Relaxed structures from a DFT study of Si on As's site at the Ga core of the 30° Shockley partial in GaAs (F-43m)

They can include metastable forms and reference structures, such as a clean host or a free molecule. Learned potentials proposed many of the starting structures, and made any amorphous part.

The defect in the dipole's cell (As287Ga288Si, charge +1), relaxed in r2SCAN:
576
Lattice="21.4436 -19.6645 0.9696 20.3312 19.6645 -0.8532 0 0 16.0337" pbc="T T T"
As 12.493 9.407 -0.36
Ga 28.723 10.22 -0.289
As 17.193 6.135 -0.186
As 24.151 6.121 -0.156
Ga 19.513 6.942 -0.155
Ga 26.458 6.933 -0.208
As 19.485 9.397 -0.17
As 26.425 9.386 -0.215
Ga 14.824 10.219 -0.237
Ga 21.801 10.207 -0.165
As 14.851 12.681 -0.213
Ga 24.112 13.477 -0.158
As 21.914 2.851 -0.072
Ga 17.259 3.683 -0.118
Ga 24.221 3.667 -0.099
As 21.802 12.663 -0.131
Ga 17.18 13.488 -0.14
As 17.25 15.947 -0.054
As 24.136 15.933 -0.083
Ga 22.029 0.398 0.046
Ga 19.578 16.778 -0.029
As 12.967 -0.456 0.142
Ga 15.213 0.414 0.055
Ga 26.86 -2.864 0.238
Ga 12.986 -2.918 0.288
As 31.639 -3.583 0.396
Ga 10.729 -6.307 0.469
Ga 31.632 -6.064 0.491
As 10.756 -3.897 0.474
As 8.391 -7.009 0.591
Ga 6.099 -2.9 0.715
Ga 33.993 -2.82 0.849
As 6.14 -0.425 0.856
Ga 3.903 0.447 0.964
As 41.226 -0.422 1.098
Ga 38.934 0.412 1.162
As 4.22 2.888 1.202
As 34.167 -0.372 1.283
Ga 6.582 3.692 1.265
As 6.637 6.148 1.369
Ga 34.492 3.747 1.51
As 34.53 6.19 1.542
Ga 8.982 6.935 1.557
Ga 11.329 10.256 1.618
As 11.425 2.81 1.682
As 32.195 2.989 1.68
As 13.687 6.131 1.722
Ga 29.91 6.993 1.673
As 29.892 9.433 1.693
As 9.581 -0.622 1.763
Ga 13.741 3.675 1.799
As 27.623 6.133 1.789
Ga 16.014 6.947 1.804
Ga 22.991 6.935 1.848
As 15.998 9.404 1.78
As 22.959 9.389 1.835
Ga 18.321 10.214 1.832
Ga 25.269 10.2 1.798
As 25.261 12.653 1.827
As 18.432 2.858 1.91
As 25.385 2.854 1.91
Ga 20.745 3.67 1.92
Ga 27.683 3.676 1.851
As 20.678 6.124 1.858
As 18.337 12.672 1.867
Ga 20.656 13.487 1.884
As 23.221 -0.419 2.05
As 30.047 -0.414 1.953
Ga 25.524 0.399 2.01
As 20.709 15.945 1.969
Ga 23.024 16.776 1.95
As 16.276 -0.414 2.115
Ga 11.764 0.397 2.076
Ga 18.575 0.408 2.071
As 18.732 -16.788 2.212
Ga 21.042 -15.954 2.174
As 21.042 -3.683 2.194
Ga 16.409 -2.868 2.219
Ga 23.356 -2.872 2.197
As 21.109 -13.5 2.255
Ga 16.501 -12.669 2.316
Ga 23.429 -12.68 2.262
As 16.505 -10.218 2.339
As 23.452 -10.224 2.292
Ga 18.814 -9.404 2.294
Ga 25.778 -9.41 2.334
As 18.791 -6.951 2.277
As 25.771 -6.954 2.308
Ga 21.104 -6.137 2.261
As 14.116 -3.704 2.308
As 28.055 -3.678 2.285
Ga 30.381 -2.83 2.327
Ga 14.156 -6.159 2.354
Ga 28.1 -6.135 2.377
Ga 9.555 -3.01 2.406
Ga 32.173 0.646 2.382
As 30.449 -10.254 2.484
Ga 11.877 -9.443 2.468
As 11.861 -7 2.495
As 32.793 -6.935 2.535
Ga 7.232 -6.203 2.61
As 7.25 -3.757 2.664
Ga 7.494 0.418 2.744
Ga 35.133 -6.151 2.753
As 35.19 -3.69 2.839
Ga 37.543 -2.893 2.928
As 2.833 -0.423 2.972
Ga 0.549 0.423 3.035
As 37.79 -0.437 3.148
Ga 35.503 0.363 3.252
As 7.795 2.83 3.258
As 35.619 2.853 3.466
Ga 10.169 3.59 3.608
As 10.162 6.075 3.595
Ga 33.381 6.987 3.566
Ga 31.088 3.842 3.692
As 31.053 6.258 3.682
Ga 12.49 6.933 3.7
As 12.492 9.407 3.65
Ga 28.736 10.222 3.717
As 14.926 2.854 3.846
As 28.845 2.856 3.842
As 17.187 6.127 3.824
Ga 26.464 6.946 3.798
As 19.487 9.395 3.837
As 26.431 9.399 3.792
Ga 14.823 10.22 3.774
Ga 21.804 10.209 3.843
As 14.845 12.684 3.802
Ga 24.128 13.486 3.849
As 21.917 2.854 3.934
Ga 17.252 3.672 3.895
Ga 24.221 3.669 3.909
As 24.159 6.124 3.85
Ga 19.509 6.939 3.855
As 21.814 12.668 3.876
Ga 17.175 13.488 3.874
As 24.181 15.947 3.922
Ga 22.062 0.402 4.045
Ga 28.921 0.372 3.982
As 17.235 15.946 3.968
Ga 19.56 16.775 3.986
As 19.766 -0.416 4.066
As 26.632 -0.424 4.058
Ga 15.055 0.41 4.089
As 22.185 -16.78 4.174
Ga 17.578 -15.963 4.231
Ga 24.514 -15.948 4.183
As 17.577 -3.689 4.22
As 24.534 -3.689 4.223
Ga 19.879 -2.869 4.189
As 12.731 -0.435 4.198
As 17.643 -13.504 4.304
As 24.586 -13.494 4.27
Ga 19.952 -12.681 4.266
Ga 26.918 -12.679 4.333
As 19.968 -10.224 4.296
Ga 22.286 -9.408 4.293
As 15.328 -6.963 4.343
As 22.269 -6.953 4.274
Ga 17.632 -6.142 4.283
Ga 24.592 -6.144 4.298
Ga 12.939 -2.884 4.301
Ga 26.856 -2.871 4.259
As 13.051 -10.241 4.441
As 26.952 -10.219 4.353
Ga 15.35 -9.413 4.355
As 29.301 -6.93 4.41
As 31.662 -3.585 4.403
Ga 29.288 -9.403 4.462
Ga 10.67 -6.143 4.487
Ga 31.633 -6.068 4.504
As 10.636 -3.663 4.498
As 8.383 -6.994 4.6
Ga 6.17 -2.901 4.716
As 6.416 -0.437 4.814
Ga 34.041 -2.852 4.852
Ga 4.091 0.42 4.935
Ga 32.254 0.643 4.868
As 41.153 -0.424 5.127
Ga 38.862 0.415 5.206
As 4.249 2.876 5.201
As 34.381 -0.437 5.284
Ga 6.597 3.682 5.259
As 6.647 6.142 5.366
Ga 34.512 3.748 5.487
As 32.23 2.97 5.643
As 34.538 6.19 5.55
Ga 8.987 6.935 5.559
Ga 11.327 10.259 5.627
As 11.383 2.787 5.714
As 13.675 6.114 5.734
Ga 29.905 7.001 5.711
As 29.89 9.439 5.713
Ga 13.721 3.651 5.816
Ga 27.674 3.68 5.829
As 27.618 6.137 5.796
Ga 16.006 6.936 5.812
As 15.995 9.396 5.787
As 22.958 9.387 5.844
Ga 18.32 10.208 5.839
Ga 25.267 10.196 5.808
As 25.255 12.647 5.842
As 18.437 2.859 5.917
As 25.378 2.853 5.919
Ga 20.749 3.671 5.927
As 20.68 6.124 5.865
Ga 22.992 6.933 5.854
As 18.34 12.666 5.872
Ga 20.659 13.486 5.887
Ga 23.034 16.782 5.942
As 30.245 -0.357 5.951
Ga 18.593 0.408 6.043
As 20.719 15.944 5.966
As 16.302 -0.42 6.062
As 23.195 -0.422 6.076
Ga 25.488 0.397 6.051
As 18.717 -16.786 6.225
Ga 21.032 -15.952 6.186
As 21.041 -3.685 6.207
Ga 16.41 -2.873 6.213
Ga 23.355 -2.874 6.209
As 21.104 -13.497 6.264
Ga 16.506 -12.667 6.322
Ga 23.424 -12.672 6.273
As 23.453 -10.217 6.3
Ga 18.815 -9.404 6.306
Ga 25.781 -9.402 6.346
As 18.789 -6.95 6.291
As 25.78 -6.944 6.318
Ga 14.161 -6.162 6.348
Ga 21.102 -6.139 6.273
As 14.118 -3.709 6.286
As 28.081 -3.657 6.293
Ga 30.414 -2.793 6.333
Ga 11.624 0.386 6.272
As 16.506 -10.217 6.352
Ga 11.877 -9.446 6.444
As 11.864 -7.004 6.437
Ga 28.112 -6.119 6.392
As 30.45 -10.255 6.492
As 32.788 -6.93 6.55
Ga 7.226 -6.214 6.63
Ga 9.522 -3.008 6.623
As 7.224 -3.774 6.711
Ga 35.128 -6.15 6.775
As 35.175 -3.69 6.879
As 2.872 -0.415 6.911
Ga 7.35 0.438 6.944
Ga 37.523 -2.882 6.951
Ga 0.582 0.424 6.99
As 37.707 -0.419 7.205
As 9.515 -0.615 7.253
As 7.757 2.856 7.286
Ga 35.405 0.434 7.351
As 35.601 2.896 7.487
Ga 10.147 3.608 7.631
As 10.152 6.086 7.606
Ga 33.374 6.991 7.571
Ga 31.09 3.723 7.681
As 31.072 6.177 7.68
Ga 12.486 6.935 7.708
As 12.492 9.406 7.656
Ga 28.723 10.221 7.729
As 28.817 2.882 7.839
As 17.193 6.135 7.832
Ga 26.458 6.934 7.809
As 19.485 9.397 7.848
As 26.425 9.387 7.802
Ga 14.824 10.216 7.781
As 14.852 12.677 7.81
Ga 29.008 0.436 7.924
As 14.946 2.854 7.853
As 21.914 2.851 7.945
Ga 17.259 3.683 7.9
Ga 24.221 3.667 7.919
As 24.151 6.121 7.861
Ga 19.513 6.942 7.862
Ga 21.801 10.206 7.852
As 21.802 12.663 7.887
Ga 17.181 13.487 7.877
Ga 24.112 13.477 7.859
As 24.136 15.933 7.935
As 26.705 -0.413 8.034
As 17.256 15.945 7.963
Ga 19.582 16.777 7.987
As 19.724 -0.414 8.083
Ga 15.213 0.414 8.072
Ga 22.028 0.397 8.065
As 22.193 -16.781 8.172
Ga 17.577 -15.96 8.248
Ga 24.522 -15.951 8.18
As 17.561 -3.684 8.23
As 24.547 -3.682 8.228
Ga 19.867 -2.867 8.198
As 12.967 -0.456 8.159
As 17.641 -13.501 8.315
As 24.589 -13.496 8.27
Ga 19.951 -12.68 8.278
Ga 26.923 -12.689 8.335
As 19.971 -10.224 8.305
Ga 22.288 -9.406 8.303
As 22.275 -6.951 8.282
Ga 17.621 -6.139 8.293
Ga 24.597 -6.137 8.307
Ga 12.986 -2.917 8.306
Ga 26.874 -2.865 8.27
As 13.03 -10.223 8.449
As 26.953 -10.226 8.36
Ga 15.339 -9.412 8.364
As 15.313 -6.959 8.354
As 29.298 -6.931 8.425
As 31.631 -3.579 8.421
Ga 29.286 -9.403 8.471
Ga 10.729 -6.306 8.486
Ga 31.629 -6.061 8.525
As 10.756 -3.896 8.492
As 8.391 -7.009 8.609
Ga 6.099 -2.9 8.732
Ga 33.993 -2.826 8.882
As 6.14 -0.425 8.873
Ga 3.902 0.446 8.981
As 41.226 -0.423 9.113
Ga 38.934 0.411 9.182
As 4.219 2.887 9.219
As 34.168 -0.377 9.313
Ga 6.581 3.692 9.282
As 6.636 6.148 9.386
Ga 34.491 3.743 9.526
As 34.53 6.186 9.558
Ga 8.98 6.936 9.575
Ga 11.327 10.261 9.632
As 11.425 2.811 9.7
As 32.196 2.982 9.695
As 13.686 6.133 9.738
Ga 29.911 6.991 9.69
As 29.892 9.432 9.71
As 9.581 -0.622 9.78
Ga 13.741 3.677 9.816
As 27.623 6.133 9.805
Ga 16.013 6.948 9.821
As 15.996 9.405 9.799
Ga 18.32 10.214 9.849
Ga 25.269 10.2 9.816
As 25.261 12.653 9.845
As 18.432 2.858 9.928
As 25.385 2.853 9.926
Ga 20.745 3.67 9.937
Ga 27.684 3.675 9.867
As 20.678 6.124 9.875
Ga 22.991 6.935 9.866
As 22.959 9.389 9.853
As 18.335 12.672 9.885
Ga 20.654 13.487 9.901
As 30.047 -0.429 9.964
Ga 25.527 0.397 10.028
As 20.708 15.945 9.987
Ga 23.023 16.775 9.967
As 16.276 -0.414 10.132
As 23.222 -0.42 10.066
Ga 11.763 0.398 10.093
Ga 18.576 0.408 10.088
As 18.731 -16.789 10.228
Ga 21.041 -15.955 10.191
As 21.045 -3.683 10.209
Ga 16.409 -2.868 10.236
Ga 23.361 -2.874 10.211
As 21.108 -13.5 10.271
Ga 16.5 -12.67 10.332
Ga 23.428 -12.681 10.279
As 23.452 -10.224 10.308
Ga 18.814 -9.405 10.311
As 18.791 -6.951 10.294
As 25.773 -6.953 10.325
Ga 21.105 -6.137 10.277
As 14.116 -3.704 10.325
As 28.083 -3.668 10.298
As 16.505 -10.219 10.356
Ga 25.777 -9.409 10.352
Ga 14.156 -6.159 10.371
Ga 28.1 -6.124 10.408
Ga 9.555 -3.01 10.423
Ga 30.437 -2.838 10.43
Ga 32.163 0.639 10.411
As 30.448 -10.255 10.503
Ga 11.877 -9.444 10.485
As 11.862 -7 10.512
As 32.785 -6.937 10.563
Ga 7.232 -6.202 10.628
As 7.249 -3.757 10.682
Ga 35.121 -6.142 10.767
Ga 7.493 0.418 10.761
As 35.19 -3.685 10.873
Ga 37.536 -2.896 10.94
As 2.833 -0.424 10.989
Ga 0.549 0.422 11.052
As 37.792 -0.44 11.165
Ga 35.504 0.361 11.283
As 7.794 2.83 11.274
As 35.62 2.853 11.483
Ga 10.168 3.591 11.625
As 10.162 6.076 11.611
Ga 33.382 6.985 11.581
Ga 31.089 3.836 11.708
As 31.055 6.254 11.698
Ga 12.489 6.937 11.717
As 12.49 9.41 11.666
Ga 28.736 10.221 11.734
As 17.187 6.128 11.841
Ga 26.466 6.945 11.814
As 26.431 9.398 11.809
Ga 14.819 10.227 11.79
As 14.837 12.69 11.819
As 14.925 2.855 11.863
As 28.845 2.855 11.857
Ga 17.251 3.672 11.912
Ga 24.223 3.668 11.925
As 24.159 6.124 11.867
Ga 19.508 6.939 11.872
As 19.486 9.396 11.855
Ga 21.803 10.209 11.86
As 21.813 12.668 11.893
Ga 17.166 13.489 11.891
Ga 24.127 13.486 11.866
As 24.18 15.947 11.94
Ga 28.928 0.368 11.993
As 21.919 2.853 11.95
As 17.229 15.948 11.985
Ga 19.555 16.774 12.003
As 19.767 -0.416 12.082
As 26.636 -0.428 12.073
Ga 15.055 0.41 12.106
Ga 22.064 0.4 12.061
As 22.184 -16.782 12.19
Ga 17.578 -15.963 12.248
Ga 24.512 -15.95 12.199
As 17.578 -3.689 12.236
As 24.536 -3.69 12.237
Ga 19.881 -2.87 12.204
As 12.73 -0.435 12.215
As 17.643 -13.504 12.321
As 24.583 -13.496 12.287
Ga 19.952 -12.681 12.283
Ga 26.915 -12.682 12.35
As 19.968 -10.224 12.313
Ga 22.285 -9.408 12.309
As 22.268 -6.953 12.29
Ga 17.633 -6.142 12.299
Ga 24.591 -6.144 12.313
Ga 12.939 -2.885 12.317
Ga 26.864 -2.879 12.265
As 26.949 -10.224 12.369
Ga 15.351 -9.413 12.371
As 15.328 -6.964 12.36
As 29.313 -6.935 12.424
Si 31.658 -3.576 12.425
As 13.051 -10.242 12.457
Ga 29.28 -9.398 12.478
Ga 10.671 -6.144 12.503
Ga 31.629 -5.986 12.517
As 10.636 -3.663 12.515
As 8.383 -6.995 12.617
Ga 6.168 -2.901 12.734
As 6.416 -0.437 12.831
Ga 33.945 -2.865 12.867
Ga 32.258 0.63 12.899
Ga 4.09 0.42 12.952
As 41.154 -0.424 13.144
Ga 38.863 0.413 13.223
As 4.248 2.876 13.217
As 34.39 -0.445 13.306
Ga 6.596 3.682 13.276
As 6.647 6.142 13.382
Ga 34.512 3.748 13.503
As 34.538 6.19 13.567
Ga 8.986 6.937 13.576
Ga 11.327 10.266 13.646
As 11.384 2.788 13.731
As 32.231 2.966 13.661
Ga 29.906 6.999 13.728
As 29.891 9.438 13.729
Ga 13.721 3.653 13.833
Ga 27.677 3.677 13.845
As 13.674 6.116 13.751
As 27.619 6.135 13.813
Ga 16.005 6.939 13.829
As 15.993 9.398 13.803
Ga 25.267 10.195 13.825
As 18.438 2.858 13.933
As 25.379 2.852 13.935
Ga 20.749 3.67 13.943
As 20.68 6.124 13.881
Ga 22.992 6.933 13.87
As 22.958 9.387 13.86
Ga 18.318 10.209 13.855
As 25.255 12.647 13.859
As 18.338 12.668 13.887
Ga 20.657 13.486 13.904
As 30.239 -0.365 13.967
As 20.715 15.945 13.983
Ga 23.031 16.781 13.96
As 16.302 -0.42 14.079
As 23.196 -0.423 14.093
Ga 18.594 0.408 14.06
Ga 25.491 0.395 14.062
As 18.717 -16.787 14.242
Ga 21.031 -15.953 14.203
As 21.041 -3.685 14.224
Ga 16.411 -2.873 14.229
Ga 23.356 -2.875 14.222
As 21.104 -13.498 14.281
Ga 16.506 -12.666 14.339
Ga 23.423 -12.673 14.289
As 23.452 -10.218 14.317
Ga 18.815 -9.403 14.322
As 18.789 -6.95 14.308
As 25.779 -6.945 14.332
Ga 21.103 -6.139 14.289
As 14.118 -3.709 14.302
As 28.075 -3.654 14.312
Ga 30.422 -2.823 14.296
Ga 11.624 0.387 14.289
As 16.506 -10.216 14.369
Ga 25.779 -9.403 14.36
Ga 14.161 -6.163 14.365
Ga 28.111 -6.117 14.392
As 30.451 -10.255 14.505
Ga 11.878 -9.447 14.46
As 11.865 -7.004 14.453
As 32.783 -6.932 14.55
Ga 7.226 -6.215 14.646
Ga 9.522 -3.008 14.64
As 7.224 -3.774 14.727
Ga 35.113 -6.139 14.791
As 35.169 -3.676 14.877
As 2.872 -0.416 14.928
Ga 37.511 -2.88 14.967
Ga 0.582 0.424 15.008
Ga 7.35 0.438 14.961
As 37.706 -0.417 15.222
As 9.515 -0.615 15.27
As 7.757 2.856 15.303
Ga 35.406 0.448 15.351
As 35.603 2.904 15.506
Ga 10.147 3.608 15.648
As 10.153 6.086 15.622
Ga 33.374 6.992 15.588
Ga 31.091 3.723 15.694
As 31.073 6.178 15.698
Ga 12.487 6.936 15.727
Ga 29.007 0.434 15.926
As 14.946 2.854 15.869
As 28.818 2.883 15.859
As 19.725 -0.414 16.1
As 26.703 -0.412 16.051
As 22.193 -16.781 16.189
Ga 24.522 -15.951 16.197
As 17.561 -3.684 16.247
As 24.538 -3.683 16.247
Ga 19.868 -2.867 16.214
Ga 17.58 -15.956 16.265
As 17.642 -13.499 16.332
As 24.589 -13.496 16.286
Ga 19.953 -12.679 16.295
As 19.971 -10.223 16.322
Ga 22.288 -9.406 16.319
As 22.274 -6.951 16.299
Ga 17.621 -6.139 16.31
Ga 24.597 -6.139 16.32
Ga 26.924 -12.689 16.351
As 26.953 -10.226 16.375
Ga 15.339 -9.412 16.381
As 15.313 -6.959 16.371
As 29.299 -6.931 16.431
As 13.03 -10.222 16.466
Ga 29.287 -9.403 16.483
